Relaxed surfaces of AsCuF6 (R-3)

Miller indices refer to the conventional cell with roughly a = 5.1 Å, c = 13.7 Å. A slab's termination, or an adsorbate's site, needn't be the most stable one. Unless it was free, the lattice is the bulk crystal's, which may come from another functional.

A (01-12) slab (3 As, 3 Cu and 18 F atoms), relaxed in r2SCAN:
24
Lattice="5.1073 0 0 0 5.4385 0 0 0 24.8896" pbc="T T F"
F 0.465 0.532 7.022
F 4.121 2.125 8.265
F 3.615 5.107 8.299
As 5.044 0.658 8.644
Cu 2.508 3.38 8.78
F 1.347 1.66 9.052
F 0.839 4.629 9.08
F 4.52 0.795 10.333
F 3.236 3.544 10.833
F 1.167 2.708 11.944
F 1.697 5.151 11.965
Cu 0 0.963 12.445
As 2.554 3.682 12.445
F 3.41 2.214 12.924
F 3.94 4.657 12.945
F 1.871 3.821 14.057
F 0.587 1.131 14.556
F 3.76 0.266 15.838
F 4.269 2.736 15.809
Cu 2.6 3.985 16.109
As 0.064 1.268 16.245
F 1.493 2.258 16.591
F 0.987 5.24 16.625
F 4.642 1.395 17.868

A (0001) slab (6 As, 6 Cu and 36 F atoms), relaxed in r2SCAN with the first 16 atoms held:
48
Lattice="5.1073 0 0 0 8.8461 0 0 0 26.5878" pbc="T T F"
F 0.838 1.775 11.64
F 3.671 2.81 11.64
F 0.598 4.262 11.64
F 3.392 6.198 11.64
F 1.118 7.233 11.64
F 3.151 8.685 11.64
As 0 2.949 12.663
As 2.554 7.372 12.663
F 4.51 1.636 13.687
F 1.436 3.088 13.687
F 4.269 4.123 13.687
F 1.956 6.059 13.687
F 3.99 7.511 13.687
F 1.715 8.546 13.687
Cu 0 0 14.948
Cu 2.554 4.423 14.948
F 0.711 1.266 7.348
F 3.293 3.171 7.349
F 1.098 4.399 7.346
F 3.259 5.686 7.341
F 0.734 7.597 7.339
F 3.652 8.835 7.344
As 2.551 4.421 8.215
As 5.104 8.845 8.213
F 1.402 0.014 9.355
F 4.385 1.204 9.358
F 1.87 3.195 9.36
F 3.955 4.449 9.355
F 1.826 5.629 9.353
F 4.418 7.616 9.35
Cu 2.549 1.47 10.165
Cu 5.107 5.899 10.176
F 3.379 0.246 16.197
F 1.008 4.733 16.17
F 3.776 5.608 16.203
F 1.149 1.353 16.29
F 3.181 2.71 16.34
F 0.51 7.338 16.268
As 2.595 1.36 17.293
As 0.035 5.951 17.294
F 1.974 0.082 18.246
F 4.047 1.498 18.274
F 3.745 7.011 18.262
F 1.804 2.492 18.415
Cu 0.126 3.381 18.849
F 3.7 4.386 18.803
Cu 2.417 5.889 19.001
F 1.142 4.824 19.759

A (0001) slab (6 As, 6 Cu and 36 F atoms), relaxed in r2SCAN with the first 16 atoms held:
48
Lattice="5.1073 0 0 0 8.8461 0 0 0 26.5878" pbc="T T F"
F 0.838 1.775 11.64
F 3.671 2.81 11.64
F 0.598 4.262 11.64
F 3.392 6.198 11.64
F 1.118 7.233 11.64
F 3.151 8.685 11.64
As 0 2.949 12.663
As 2.554 7.372 12.663
F 4.51 1.636 13.687
F 1.436 3.088 13.687
F 4.269 4.123 13.687
F 1.956 6.059 13.687
F 3.99 7.511 13.687
F 1.715 8.546 13.687
Cu 0 0 14.948
Cu 2.554 4.423 14.948
F 0.715 1.264 7.348
F 3.29 3.172 7.35
F 1.1 4.408 7.348
F 3.265 5.687 7.345
F 0.732 7.595 7.342
F 3.653 8.838 7.345
As 5.105 0 8.214
As 2.552 4.424 8.217
F 1.403 0.013 9.355
F 4.389 1.207 9.357
F 1.867 3.198 9.36
F 3.957 4.446 9.357
F 1.831 5.632 9.355
F 4.415 7.619 9.352
Cu 2.551 1.471 10.162
Cu 5.106 5.901 10.171
F 3.372 0.241 16.186
F 1.002 4.725 16.158
F 3.781 5.636 16.172
F 1.147 1.357 16.288
F 3.183 2.706 16.324
F 0.529 7.347 16.26
As 2.598 1.36 17.286
As 0.029 5.958 17.283
F 1.974 0.087 18.242
F 3.744 7.02 18.248
F 4.054 1.494 18.258
F 1.818 2.497 18.409
F 3.709 4.399 18.704
Cu 0.141 3.396 18.826
Cu 2.411 5.897 18.985
F 1.143 4.833 19.764

A (10-17) slab (7 As, 7 Cu and 42 F atoms), relaxed in r2SCAN with the first 21 atoms held:
56
Lattice="5.1073 0 0 -2.5536 11.2869 0 0 0 27.7071" pbc="T T F"
F 3.392 4.703 11.683
F -0.598 9.704 11.658
As 0 8.089 12.063
F 4.269 0.187 12.442
F 0.598 6.474 12.467
F 1.436 1.133 12.861
Cu 0 4.467 12.958
F -1.436 7.801 13.055
F 4.51 2.461 13.449
F 0.838 8.748 13.474
As 0 0.846 13.854
F 1.715 4.231 14.233
F -1.956 10.518 14.258
F -1.118 5.178 14.652
Cu 2.554 8.512 14.749
F 3.671 0.559 14.846
F 1.956 6.506 15.24
F 0.838 1.505 15.265
As 2.554 4.89 15.644
F 3.151 3.275 16.049
F -0.838 8.276 16.024
F 1.616 10.245 7.231
F -1.211 11.204 7.559
F 4.429 1.269 8.184
As 2.487 11 8.482
F 1.72 3.439 8.919
F -2 9.333 8.955
F 3.985 4.369 9.334
Cu 2.52 7.548 9.396
F 1.136 10.676 9.605
F 0.805 0.316 9.926
F 1.979 5.728 9.873
As 2.58 4.054 10.241
F 3.132 2.449 10.722
F -0.798 7.41 10.67
Cu 2.567 0.424 11.045
F 1.441 8.367 11.121
F 1.155 3.853 11.274
F 1.886 9.369 16.406
F 1.124 4.579 16.593
Cu 2.402 1.491 16.731
F 3.369 5.528 17.033
F -1.064 11.211 17.231
F 0.969 7.179 17.58
As -0.034 8.69 17.66
F 4.168 1.634 17.926
Cu 2.654 10.293 18.042
Cu 0.037 5.594 18.341
F 1.28 2.51 18.425
F -1.067 7.619 18.691
F -0.661 3.885 19.016
F 1.458 9.322 19.064
As -0.127 2.202 19.429
F 0.384 0.551 19.678
F 3.521 1.968 20.264
F 0.694 2.781 20.795

A (10-17) slab (7 As, 7 Cu and 42 F atoms), relaxed in r2SCAN with the first 21 atoms held:
56
Lattice="5.1073 0 0 -2.5536 11.2869 0 0 0 27.7071" pbc="T T F"
F 3.392 4.703 11.683
F -0.598 9.704 11.658
As 0 8.089 12.063
F 4.269 0.187 12.442
F 0.598 6.474 12.467
F 1.436 1.133 12.861
Cu 0 4.467 12.958
F -1.436 7.801 13.055
F 4.51 2.461 13.449
F 0.838 8.748 13.474
As 0 0.846 13.854
F 1.715 4.231 14.233
F -1.956 10.518 14.258
F -1.118 5.178 14.652
Cu 2.554 8.512 14.749
F 3.671 0.559 14.846
F 1.956 6.506 15.24
F 0.838 1.505 15.265
As 2.554 4.89 15.644
F 3.151 3.275 16.049
F -0.838 8.276 16.024
F 1.617 10.245 7.232
F -1.211 11.205 7.563
F 4.428 1.27 8.185
As 2.486 11.001 8.485
F 1.72 3.438 8.919
F -2.002 9.335 8.958
F 3.986 4.37 9.334
Cu 2.519 7.55 9.401
F 1.133 10.678 9.606
F 0.801 0.318 9.929
F 1.979 5.727 9.873
As 2.58 4.054 10.241
F 3.133 2.449 10.722
F -0.796 7.41 10.669
Cu 2.566 0.425 11.048
F 1.441 8.368 11.12
F 1.155 3.853 11.274
F 1.844 9.372 16.404
F 1.124 4.581 16.594
Cu 2.416 1.489 16.735
F 3.37 5.527 17.03
F -1.034 11.199 17.226
F 1.004 7.181 17.548
As -0.004 8.682 17.659
F 4.197 1.64 17.92
Cu 2.684 10.28 18.036
Cu 0.039 5.615 18.344
F 1.308 2.512 18.423
F -1.001 7.561 18.71
F -0.635 3.89 19.008
F 1.48 9.292 19.046
As -0.103 2.205 19.424
F 0.405 0.556 19.677
F 3.542 1.975 20.256
F 0.714 2.788 20.79

A (20-25) slab (7 As, 7 Cu and 42 F atoms), relaxed in r2SCAN with the first 21 atoms held:
56
Lattice="5.1073 0 0 -2.5536 11.7418 0 0 0 27.5812" pbc="T T F"
F 3.151 1.156 11.69
F 0.838 7.2 11.904
As 2.554 2.777 12.069
F 1.715 10.096 12.234
F 1.956 4.398 12.449
F 1.118 2.067 12.82
Cu 2.554 6.407 12.93
F -1.118 10.746 13.04
F 3.151 8.415 13.411
F 3.392 2.717 13.626
As 2.554 10.036 13.791
F -0.838 5.613 13.955
F 1.956 11.657 14.17
F 1.118 9.327 14.541
Cu 0 1.924 14.651
F 1.436 6.263 14.761
F 0.598 3.933 15.133
F -1.715 9.977 15.347
As 0 5.554 15.512
F 1.715 1.131 15.677
F -0.598 7.175 15.891
F 4.42 0.378 7.227
F 1.476 1.135 8.199
F -1.789 10.487 8.452
As 0.089 0.285 8.731
F -0.854 7.204 8.87
F 4.471 1.911 9.164
F 1.183 11.304 9.446
Cu 0.009 3.714 9.555
F 1.423 7.857 9.62
F 0.582 5.546 10.025
As 0.008 7.245 10.331
F 0.771 0.246 10.386
F 1.779 2.874 10.515
F -0.58 8.854 10.739
Cu -0.058 10.901 11.078
F -1.384 6.53 11.167
F 3.996 3.511 11.398
F 3.648 4.905 16.2
F 4.093 2.174 16.349
Cu 0.385 8.726 16.621
F 0.807 5.485 17.041
As 2.854 1.022 17.228
F 1.065 10.218 17.459
F 2.281 7.737 17.64
F 2.057 2.582 17.792
Cu 2.735 4.314 18.141
Cu 2.407 11.146 18.361
F 1.523 0.188 18.514
F -0.599 8.181 18.462
F 4.004 1.159 18.781
F 3.523 5.931 18.804
As 3.021 7.63 19.232
F 2.597 9.299 19.555
F 1.567 7.019 19.872
F -1.266 7.479 20.709

A (20-25) slab (7 As, 7 Cu and 42 F atoms), relaxed in r2SCAN with the first 21 atoms held:
56
Lattice="5.1073 0 0 -2.5536 11.7418 0 0 0 27.5812" pbc="T T F"
F 3.151 1.156 11.69
F 0.838 7.2 11.904
As 2.554 2.777 12.069
F 1.715 10.096 12.234
F 1.956 4.398 12.449
F 1.118 2.067 12.82
Cu 2.554 6.407 12.93
F -1.118 10.746 13.04
F 3.151 8.415 13.411
F 3.392 2.717 13.626
As 2.554 10.036 13.791
F -0.838 5.613 13.955
F 1.956 11.657 14.17
F 1.118 9.327 14.541
Cu 0 1.924 14.651
F 1.436 6.263 14.761
F 0.598 3.933 15.133
F -1.715 9.977 15.347
As 0 5.554 15.512
F 1.715 1.131 15.677
F -0.598 7.175 15.891
F 4.425 0.378 7.228
F 1.48 1.134 8.201
F -1.784 10.487 8.451
As 0.094 0.284 8.732
F -0.854 7.203 8.87
F 4.475 1.909 9.167
F 1.189 11.302 9.446
Cu 0.011 3.714 9.557
F 1.423 7.858 9.62
F 0.585 5.546 10.024
As 0.008 7.244 10.331
F 0.776 0.243 10.387
F 1.78 2.874 10.514
F -0.582 8.852 10.739
Cu -0.055 10.899 11.08
F -1.383 6.527 11.166
F 3.996 3.511 11.398
F 3.645 4.908 16.198
F 4.081 2.19 16.34
Cu 0.43 8.677 16.662
F 0.806 5.481 17.036
As 2.907 0.938 17.181
F 1.158 10.117 17.54
F 2.364 7.639 17.694
F 2.116 2.465 17.848
Cu 2.814 4.198 18.133
Cu 2.524 11.042 18.409
F 1.647 0.074 18.535
F -0.497 8.028 18.492
F 4.124 1.043 18.702
F 3.573 5.806 18.849
As 3.115 7.52 19.275
F 2.742 9.204 19.592
F 1.655 6.95 19.937
F -1.162 7.355 20.744

A (0001) slab (9 As, 9 Cu and 54 F atoms), relaxed in r2SCAN with the first 27 atoms held:
72
Lattice="5.1073 0 0 2.5536 13.2691 0 0 0 27.849" pbc="T T F"
Cu 5.107 2.949 11.64
Cu 2.554 7.372 11.64
Cu 5.107 11.795 11.64
F 0.598 1.313 12.901
F 3.392 3.249 12.901
F 1.118 4.284 12.901
F 3.151 5.736 12.901
F 5.946 7.672 12.901
F 3.671 8.707 12.901
F 5.705 10.159 12.901
F 3.392 12.095 12.901
F 6.225 13.13 12.901
As 0 0 13.925
As 2.554 4.423 13.925
As 5.107 8.846 13.925
F 1.436 0.139 14.948
F 4.269 1.174 14.948
F 1.956 3.11 14.948
F 3.99 4.562 14.948
F 1.715 5.597 14.948
F 4.51 7.533 14.948
F 6.543 8.985 14.948
F 4.269 10.02 14.948
F 7.063 11.956 14.948
Cu 2.554 1.474 16.209
Cu 5.107 5.897 16.209
Cu 2.554 10.32 16.209
F 3.085 9.051 5.901
As 2.994 8.766 7.589
F 4.617 9.39 7.888
F 2.241 10.329 7.922
F 2.992 2.381 8.035
F 5.71 6.997 8.408
F 1.14 0.749 8.489
F 5.716 4.519 8.483
F 3.579 5.771 8.546
F 3.481 0.024 8.663
As 2.569 1.383 9.328
Cu 2.773 12.308 9.314
As 5.052 5.769 9.426
Cu 5.649 9.804 9.894
F 4.186 11.048 9.913
F 1.665 2.65 10.113
F 4.011 1.778 10.263
F 1.942 8.649 10.312
F 1.366 5.814 10.463
F 4.365 7.056 10.475
F 4.361 4.583 10.562
F 6.728 11.472 10.588
F 2.051 0.366 10.686
F 3.314 6.21 17.215
F 6.252 7.33 17.221
F 3.672 2.88 17.302
F 5.803 4.15 17.258
F 3.2 8.666 17.257
F 5.837 10.596 17.278
F 0.69 1.693 17.538
F 3.637 11.749 17.547
F 5.713 13.038 17.62
As 2.543 7.379 18.337
As 5.046 3.077 18.409
As 5.119 11.609 18.499
F 4.255 4.335 19.21
F 1.864 6.09 19.219
F 3.975 7.427 19.251
F 1.768 8.592 19.253
F 4.503 10.299 19.367
F 6.609 11.635 19.428
Cu 0.046 0.17 19.521
F 4.226 1.869 19.463
F 1.285 3.073 19.452
F 4.432 12.738 19.702
